Relaxed structures: Fm-3m NaBr(100) on F-43m CuI(100)

2 cells of NaBr(100) on 2 of CuI(100), with [010] along [001]; the film is strained by +1.6% and +1.6% in the plane and −0.4% along its normal. The learned potential PET-MAD placed the film on the substrate, for up to three pairs of terminations. DFT then relaxed up to 6 Å on each side of the interface, with the rest of the substrate held and the rest of the film rigid, and the same atoms of each slab alone.

The interface (14 Br, 14 Cu, 14 I and 14 Na atoms), relaxed in r2SCAN+rVV10:
56
Lattice="4.2321 4.2321 0 -4.2321 4.2321 0 0 0 51.84" pbc="T T F"
I -0.122 2.044 6.507
I 0.114 6.283 6.52
Cu 2.108 2.864 7.318
Cu 0.019 4.154 8.002
Cu -0.026 8.394 8.009
I -2.119 4.219 9.608
I 2.112 4.225 9.664
Cu -2.116 2.116 11.132
Cu 2.116 2.116 11.132
I 0 2.116 12.628
I 0 6.348 12.628
Cu 0 0 14.124
Cu 0 4.232 14.124
I -2.116 4.232 15.621
I 2.116 4.232 15.621
Cu -2.116 2.116 17.117
Cu 2.116 2.116 17.117
I 0 2.116 18.613
I 0 6.348 18.613
Cu 0 0 20.11
Cu 0 4.232 20.11
I -2.112 4.239 21.598
I 2.109 4.239 21.598
Cu -2.103 2.127 23.103
Cu -2.103 6.354 23.101
I 0.013 1.996 24.59
I 0.013 6.486 24.59
Cu -0.71 4.241 25.397
Br -1.886 4.249 27.573
Na 0.198 2.079 27.721
Br 2.259 4.253 27.738
Na 0.193 6.428 27.72
Br 0.214 2.122 30.634
Na -1.881 4.255 30.621
Na 2.31 4.257 30.6
Br 0.213 6.392 30.634
Na 0.217 2.144 33.555
Br -1.899 4.26 33.555
Br 2.333 4.26 33.555
Na 0.217 6.376 33.555
Br 0.217 2.144 36.488
Na -1.899 4.26 36.488
Na 2.333 4.26 36.488
Br 0.217 6.376 36.488
Na 0.217 2.144 39.421
Br -1.899 4.26 39.421
Br 2.333 4.26 39.421
Na 0.217 6.376 39.421
Br 0.216 2.141 42.34
Br 0.216 6.373 42.34
Na -1.889 4.263 42.376
Na 2.343 4.263 42.376
Na 0.22 2.141 45.224
Na 0.22 6.373 45.224
Br -1.898 4.255 45.346
Br 2.335 4.255 45.346

The strained slab of Fm-3m NaBr(100) alone (14 Br and 14 Na atoms), relaxed in r2SCAN+rVV10:
28
Lattice="4.2321 4.2321 0 -4.2321 4.2321 0 0 0 30.72" pbc="T T F"
Br -1.888 4.264 6.501
Br 2.344 4.264 6.501
Na 0.229 2.149 6.623
Na 0.229 6.381 6.623
Br 0.225 2.15 9.51
Na -1.89 4.266 9.475
Na 2.342 4.266 9.475
Br 0.225 6.382 9.51
Na 0.225 2.152 12.427
Br -1.891 4.269 12.427
Br 2.342 4.269 12.427
Na 0.226 6.385 12.427
Br 0.225 2.152 15.361
Na -1.891 4.269 15.361
Na 2.342 4.269 15.361
Br 0.226 6.385 15.361
Na 0.225 2.152 18.294
Br -1.891 4.269 18.294
Br 2.342 4.269 18.294
Na 0.226 6.385 18.294
Br 0.224 2.149 21.212
Na -1.881 4.271 21.248
Na 2.351 4.271 21.248
Br 0.224 6.381 21.212
Na 0.228 2.149 24.096
Na 0.228 6.382 24.096
Br -1.889 4.263 24.219
Br 2.343 4.263 24.219

The interface (14 Br, 14 Cu, 14 I and 14 Na atoms), relaxed in r2SCAN+rVV10:
56
Lattice="4.2321 4.2321 0 -4.2321 4.2321 0 0 0 56" pbc="T T F"
I -0.016 2.108 6.783
Cu -0.004 0.801 8.886
Cu -0.004 3.424 8.882
I -2.119 4.234 10.103
I 2.111 4.23 10.104
Cu -2.106 6.347 11.61
Cu 2.11 6.347 11.606
I 0 2.116 13.109
I 0 6.348 13.109
Cu 0 0 14.605
Cu 0 4.232 14.605
I -2.116 4.232 16.102
I 2.116 4.232 16.102
Cu -2.116 2.116 17.598
Cu 2.116 2.116 17.598
I 0 2.116 19.094
I 0 6.348 19.094
Cu 0 0 20.591
Cu 0 4.232 20.591
I -2.116 4.232 22.087
I 2.116 4.232 22.087
Cu -2.11 6.341 23.59
Cu 2.12 6.332 23.593
I 0.004 2.165 25.082
I -0.002 6.395 25.089
Cu -3.432 4.325 26.308
Cu -0.813 4.316 26.3
I -2.122 3.963 28.37
Br -0.052 2.967 31.549
Br -0.078 7.203 31.533
Na -2.181 5.11 31.607
Na 2.055 5.109 31.608
Na -0.075 2.955 34.464
Br -2.194 5.07 34.511
Br 2.034 5.08 34.51
Na -0.084 7.193 34.458
Br -0.09 2.959 37.425
Na -2.206 5.075 37.425
Na 2.026 5.075 37.425
Br -0.09 7.191 37.425
Na -0.09 2.959 40.358
Br -2.206 5.075 40.358
Br 2.026 5.075 40.358
Na -0.09 7.191 40.358
Br -0.09 2.959 43.292
Na -2.206 5.075 43.292
Na 2.026 5.075 43.292
Br -0.09 7.191 43.292
Na -0.08 2.962 46.246
Br -2.207 5.072 46.21
Br 2.025 5.072 46.21
Na -0.08 7.194 46.246
Na -2.203 5.072 49.094
Na 2.029 5.072 49.094
Br -0.089 2.954 49.217
Br -0.089 7.186 49.217
